Relaxed crystal structures

Ti4MoTe4 (I4/m), relaxed in PBEsol:
{"group": "I4/m", "cell": {"a": 10.012, "c": 3.675}, "sites": [["Ti", "8h", 0.3182, 0.3837, 0], ["Mo", "2a", 0, 0, 0], ["Te", "8h", 0.0603, 0.2828, 0]]}

Ta4MoSb4 (I4/m), relaxed in r2SCAN:
{"group": "I4/m", "cell": {"a": 10.201, "c": 3.633}, "sites": [["Ta", "8h", 0.3169, 0.3798, 0], ["Mo", "2a", 0, 0, 0], ["Sb", "8h", 0.0566, 0.2928, 0]]}

Ta4ReAs4 (I4/m), relaxed in r2SCAN:
{"group": "I4/m", "cell": {"a": 9.7, "c": 3.444}, "sites": [["Ta", "8h", 0.3073, 0.3742, 0], ["Re", "2a", 0, 0, 0], ["As", "8h", 0.0542, 0.2848, 0]]}

Zr4RuTe4 (I4/m), relaxed in r2SCAN:
{"group": "I4/m", "cell": {"a": 10.543, "c": 3.999}, "sites": [["Zr", "8h", 0.3206, 0.3888, 0], ["Ru", "2a", 0, 0, 0], ["Te", "8h", 0.0639, 0.2813, 0]]}

Zr4RuTe4 (I4/m), no spin, relaxed in r2SCAN:
{"group": "I4/m", "cell": {"a": 10.432, "c": 4.077}, "sites": [["Zr", "8h", 0.3223, 0.3895, 0], ["Ru", "2a", 0, 0, 0], ["Te", "8h", 0.0628, 0.2788, 0]]}

HfNb4Sb4 (I4/m), relaxed in PBEsol:
{"group": "I4/m", "cell": {"a": 10.382, "c": 3.524}, "sites": [["Hf", "2a", 0, 0, 0], ["Nb", "8h", 0.3072, 0.365, 0], ["Sb", "8h", 0.0494, 0.2932, 0]]}

Ta4MoAs4 (I4/m), relaxed in PBEsol:
{"group": "I4/m", "cell": {"a": 9.687, "c": 3.41}, "sites": [["Ta", "8h", 0.3077, 0.3721, 0], ["Mo", "2a", 0, 0, 0], ["As", "8h", 0.0526, 0.286, 0]]}
